Relaxed surfaces of La2Al3Si3 (P3m1)

Miller indices refer to the conventional cell with roughly a = 4.2 Å, c = 11.3 Å. A slab's termination, or an adsorbate's site, needn't be the most stable one. Unless it was free, the lattice is the bulk crystal's, which may come from another functional.

A (0001) slab (3 Al, 2 La and 3 Si atoms), relaxed in r2SCAN with the first 2 atoms held:
8
Lattice="4.217 0 0 -2.1085 3.6521 0 0 0 25.3526" pbc="T T F"
Al 0 2.435 12.555
Si 2.109 1.217 12.814
Al 0 2.435 8.013
Si 2.109 1.217 8.296
La 0 0 10.454
La 0 0 14.916
Si 0 2.435 17.05
Al 2.109 1.217 17.372

A (01-12) slab (12 Al, 8 La and 12 Si atoms), relaxed in r2SCAN with the first 14 atoms held:
32
Lattice="4.217 0 0 0 13.7073 0 0 0 26.9465" pbc="T T F"
Al 2.109 0.544 11.477
Si 2.109 9.497 11.594
La 0 11.824 11.567
La 2.109 3.836 12.281
Si 0 6.145 12.266
Si 0 1.412 12.37
Al 2.109 7.35 12.946
Al 2.109 10.244 14.001
Al 0 2.49 14.568
La 2.109 0.063 14.658
Si 0 11.443 14.684
La 0 5.782 15.372
Si 2.109 8.091 15.357
Si 2.109 3.358 15.46
Al 2.109 6.36 8.307
Al 0 12.181 8.273
Si 0 7.569 8.493
La 2.109 9.836 8.552
Si 2.109 4.071 9.039
La 0 1.837 9.284
Si 2.109 13.105 9.262
Al 0 5.278 9.874
Al 0 8.297 10.919
Al 0 9.299 16.026
Al 0 12.311 17.063
La 0 2.051 17.675
Al 2.109 4.439 17.793
Si 2.109 13.494 17.91
La 2.109 7.71 18.398
Si 0 5.493 18.472
Si 0 9.993 18.463
Al 2.109 11.203 18.622

A (01-13) slab (12 Al, 8 La and 12 Si atoms), relaxed in r2SCAN with the first 16 atoms held:
32
Lattice="4.217 0 0 -2.1085 15.9555 0 0 0 24.9505" pbc="T T F"
Si 0 6.394 10.475
Al 2.109 0.746 10.786
La 2.109 4.132 10.937
Al 2.109 7.708 10.908
La 2.109 14.337 11.344
Al 2.109 10.751 11.383
Si 0 1.77 11.493
Si 0 12.06 11.821
Si 2.109 8.901 13.13
Al 0 3.254 13.441
La 0 6.639 13.592
Al 0 10.216 13.563
La 2.109 0.89 13.999
Al 0 13.259 14.038
Si 2.109 4.278 14.148
Si 2.109 14.568 14.476
Si 2.109 3.943 7.839
Al 2.109 14.105 8.063
La 0 1.78 8.276
Al 0 5.243 8.257
La 0 11.813 8.744
Al 0 8.186 8.755
Si 0 15.208 8.823
Si 2.109 9.539 9.081
Si 0 11.398 15.868
Al 2.109 5.743 16.199
La 2.109 9.112 16.215
Al 2.109 12.748 16.17
La 0 3.202 16.681
Si 0 6.898 16.69
Al 2.109 15.716 16.679
Si 2.109 1.028 17.125

A (01-11) slab (18 Al, 12 La and 18 Si atoms), relaxed in r2SCAN with the first 18 atoms held:
48
Lattice="8.4341 0 0 -2.1085 12.1605 0 0 0 26.0904" pbc="T T F"
Al 0 1.344 11.303
Al 4.217 1.344 11.303
Si 2.109 1.957 12.387
Si 6.326 1.957 12.387
Al 2.109 8.988 12.726
Al 6.326 8.988 12.726
La 0 4.324 12.918
La 4.217 4.324 12.918
Si 2.109 6.561 13.49
Si 6.326 6.561 13.49
Si 0 9.974 13.691
Si 4.217 9.974 13.691
La 0 0.071 14.257
La 4.217 0.071 14.257
Al 0 7.554 14.453
Al 4.217 7.554 14.453
Al 2.109 2.441 14.787
Al 6.326 2.441 14.787
Al 2.111 0.317 7.965
Si -0.035 0.823 8.921
Si 4.252 0.813 8.924
La 6.328 3.059 9.413
La 2.109 3.177 9.508
Al 4.219 7.743 9.721
Al -0.002 7.754 9.671
Si 4.24 5.344 9.89
Si -0.02 5.352 9.857
Si 2.109 8.845 10.21
Si 6.325 8.853 10.211
La 4.218 11.151 10.581
La 0.001 11.09 10.766
Al 2.101 6.318 10.964
Al 6.336 6.323 10.965
Si -0.001 3.071 15.888
Si 4.217 3.049 16.002
Al 4.216 10.25 16.205
Al -0.001 10.251 16.205
La 2.081 5.439 16.389
La 6.355 5.439 16.39
Si 0.003 7.665 16.98
Si 4.214 7.66 16.976
Si 2.111 11.208 17.331
Si 6.322 11.185 17.319
Al 2.11 8.795 17.435
Al 6.324 8.784 17.428
La 2.078 1.256 17.661
La 6.353 1.265 17.658
Al 0.007 3.615 18.282
